Relaxed point defects in FeNiMg6O8 (I4/mmm)

Each is one defect in a periodic cell, named by the atoms that it adds and removes. Nearby atoms may have rearranged, and its site needn't be the most stable one. Unless it was free, the lattice is the bulk crystal's, which may come from another functional.

One Ni vacancy (Fe6Mg36Ni5O48, net moment 16 μB), relaxed in r2SCAN+U:
95
Lattice="-5.9882 0 8.378 2.9941 -8.9823 4.189 11.9764 -17.9647 16.756" pbc="T T T"
Mg 1.508 -4.467 2.126
Mg 2.982 -6.015 4.195
O 1.467 -4.543 4.193
Mg 0 -2.932 4.189
O -1.598 -1.6 4.189
O 2.996 -8.982 6.155
Mg 4.459 -10.451 6.319
Mg 1.535 -7.534 6.303
Mg 4.453 -7.532 6.303
O -0.009 -5.98 6.336
O 2.997 -5.999 6.295
O 4.592 -10.582 8.378
Mg 0.062 -9.008 8.378
Mg 5.926 -9.008 8.378
O 1.374 -7.369 8.38
Fe 0.003 -5.982 8.369
O -1.459 -4.535 8.375
Ni -2.994 -2.993 8.378
O -4.456 -1.537 8.368
Mg 4.501 -13.46 10.45
Mg 1.529 -10.451 10.437
Mg 4.459 -10.454 10.438
O -0.009 -5.968 10.431
Mg 7.477 -13.47 10.475
O 2.992 -11.978 10.472
O 5.996 -12.004 10.528
O 0.002 -8.975 10.467
Mg -1.489 -7.485 10.487
Mg 1.535 -7.532 10.453
O -2.991 -5.988 10.469
O 2.993 -8.982 10.601
O 7.609 -16.352 12.565
Mg 5.988 -15.041 12.567
Fe 8.979 -14.965 12.576
O 4.447 -13.512 12.563
O 7.529 -13.512 12.571
Ni 5.988 -11.985 12.567
Mg 2.994 -11.934 12.561
O 1.462 -10.519 12.577
O 4.525 -10.523 12.577
Mg 0 -8.989 12.567
O -1.451 -7.429 12.561
Mg 7.447 -16.517 14.642
O 8.991 -14.962 14.609
O 0.008 -11.998 14.608
Mg 10.457 -19.475 14.656
O 8.98 -17.963 14.653
Mg 10.471 -16.471 14.676
O 5.986 -14.981 14.65
Mg 1.488 -13.459 14.667
Mg 4.5 -13.47 14.659
O 2.993 -11.978 14.663
Mg 1.475 -10.488 14.669
O -0.002 -8.975 14.667
O 10.445 -19.505 16.746
Mg 6 -14.997 16.75
Mg 11.976 -20.917 16.762
Fe 5.988 -17.971 16.775
Mg 8.982 -17.978 16.756
O 4.445 -16.412 16.762
O 7.527 -16.434 16.763
Ni 2.994 -14.956 16.756
O 1.496 -13.461 16.76
O 4.493 -13.461 16.752
Fe 0.005 -11.989 16.759
Mg 2.994 -11.943 16.756
O 1.54 -10.429 16.756
O 8.975 -20.987 18.795
O 5.987 -17.949 18.843
Mg 4.483 -16.468 18.836
Mg 7.493 -16.471 18.836
Mg 10.47 -22.442 18.873
O 11.978 -20.96 18.851
Mg 7.508 -19.475 18.856
Mg 10.512 -19.437 18.885
O 8.985 -17.963 18.859
O 3.003 -14.95 18.892
O 5.985 -14.97 18.854
O 13.431 -25.417 20.938
Ni 11.976 -23.956 20.945
O 10.509 -22.508 20.941
Fe 8.977 -20.971 20.942
O 7.442 -19.411 20.945
Ni 5.988 -17.951 20.945
O 4.476 -16.425 20.944
Mg 7.494 -22.442 23.034
Mg 10.469 -22.432 23.008
O 5.989 -20.96 23.038
Mg 7.507 -19.471 23.032
O 5.989 -17.949 23.047
O 8.974 -20.981 23.093
O 10.494 -25.408 25.135
Mg 8.982 -23.949 25.134
O 7.448 -22.5 25.137
Fe 5.989 -17.971 25.115
